Relaxed point defects in Pb4Bi2S7 (Cmcm)

Each is one defect in a periodic cell, named by the atoms that it adds and removes. Nearby atoms may have rearranged, and its site needn't be the most stable one. Unless it was free, the lattice is the bulk crystal's, which may come from another functional.

One S vacancy (Bi20Pb40S69), relaxed in r2SCAN+rVV10:
129
Lattice="-10.2139 -6.786 0 20.4277 0 0 0 0 24.3972" pbc="T T T"
Pb -2.043 -6.552 0.009
Pb 2.043 -6.552 0.009
S 6.134 -1.651 1.012
S 14.294 -1.651 1.012
S -1.996 -1.582 1.016
S 1.996 -1.582 1.016
S 10.214 -1.638 1.005
Pb -4.093 -3.553 1.909
Pb 4.093 -3.553 1.909
Pb 8.146 -3.517 1.877
Pb 12.282 -3.517 1.877
Pb 0 -3.404 1.867
S -6.067 -5.359 3.017
S -2.016 -5.374 3.04
S 2.016 -5.374 3.04
S 6.067 -5.359 3.017
S 10.214 -5.436 3.039
Bi 1.775 -0.625 3.719
Bi 18.653 -0.625 3.719
Bi 6.059 -0.51 3.705
Bi 10.214 -0.516 3.729
Bi 14.369 -0.51 3.705
S 4.058 -2.279 4.326
S 8.175 -2.308 4.328
S 12.253 -2.308 4.328
S 16.37 -2.279 4.326
Pb -6.146 -4.231 5.734
Pb 6.146 -4.231 5.734
Pb -2.115 -4.311 5.786
Pb 2.115 -4.311 5.786
Pb 10.214 -4.196 5.886
S -8.184 -6.168 6.144
S 8.184 -6.168 6.144
S -4.097 -6.162 6.185
S 0 -6.173 6.194
S 4.097 -6.162 6.185
S 0 -2.601 7.67
S 4.075 -2.675 7.805
S 8.185 -2.686 7.826
S 12.242 -2.686 7.826
S 16.353 -2.675 7.805
Bi 2.044 -0.887 8.449
Bi 18.384 -0.887 8.449
Bi 6.123 -0.927 8.531
Bi 10.214 -0.928 8.52
Bi 14.305 -0.927 8.531
S -6.117 -5.948 9.538
S -2.051 -5.95 9.543
S 2.051 -5.95 9.543
S 6.117 -5.948 9.538
S 10.214 -5.932 9.534
Pb 0 -3.923 10.174
Pb -4.075 -3.958 10.26
Pb 4.075 -3.958 10.26
Pb 8.174 -3.973 10.277
Pb 12.254 -3.973 10.277
S -2.025 -2.061 11.106
S 2.025 -2.061 11.106
S 6.127 -2.051 11.116
S 10.214 -2.064 11.131
S 14.301 -2.051 11.116
Pb 0 -0.244 12.138
Pb 4.075 -0.236 12.151
Pb 8.174 -0.223 12.162
Pb 12.254 -0.223 12.162
Pb 16.352 -0.236 12.151
S -4.092 -5.164 13.199
S 4.092 -5.164 13.199
S 8.171 -5.157 13.203
S 12.257 -5.157 13.203
S 0 -5.131 13.159
Pb -2.047 -3.263 14.043
Pb 2.047 -3.263 14.043
Pb 6.133 -3.272 14.064
Pb 10.214 -3.273 14.067
Pb 14.295 -3.272 14.064
S 0 -1.415 15.242
S 4.09 -1.41 15.251
S 8.173 -1.406 15.259
S 12.254 -1.406 15.259
S 16.338 -1.41 15.251
Bi -8.175 -6.287 15.919
Bi -4.086 -6.288 15.922
Bi 0 -6.26 15.92
Bi 4.086 -6.288 15.922
Bi 8.175 -6.287 15.919
S -6.136 -4.488 16.53
S -2.04 -4.487 16.525
S 2.04 -4.487 16.525
S 6.136 -4.488 16.53
S 10.214 -4.498 16.535
Pb 0 -2.552 18.003
Pb 4.086 -2.547 17.999
Pb 8.162 -2.543 18.01
Pb 12.266 -2.543 18.01
Pb 16.342 -2.547 17.999
S 2.043 -0.625 18.383
S 6.125 -0.626 18.386
S 10.214 -0.57 18.409
S 14.303 -0.626 18.386
S 18.385 -0.625 18.383
S -6.128 -4.104 20.021
S 6.128 -4.104 20.021
S 10.214 -4.1 20.029
S -2.023 -4.102 20.058
S 2.023 -4.102 20.058
Bi -8.168 -5.86 20.713
Bi -4.087 -5.865 20.736
Bi 0 -5.871 20.726
Bi 4.087 -5.865 20.736
Bi 8.168 -5.86 20.713
S 0 -0.839 21.751
S 4.081 -0.828 21.751
S 8.176 -0.827 21.767
S 12.252 -0.827 21.767
S 16.347 -0.828 21.751
Pb -2.044 -2.806 22.5
Pb 2.044 -2.806 22.5
Pb 6.122 -2.811 22.473
Pb 10.214 -2.81 22.481
Pb 14.306 -2.811 22.473
S -4.093 -4.74 23.32
S 4.093 -4.74 23.32
S 8.145 -4.715 23.313
S 12.282 -4.715 23.313
S 0 -4.666 23.503
Pb 10.214 -6.51 24.348
Pb -6.138 -6.544 24.384
Pb 6.138 -6.544 24.384
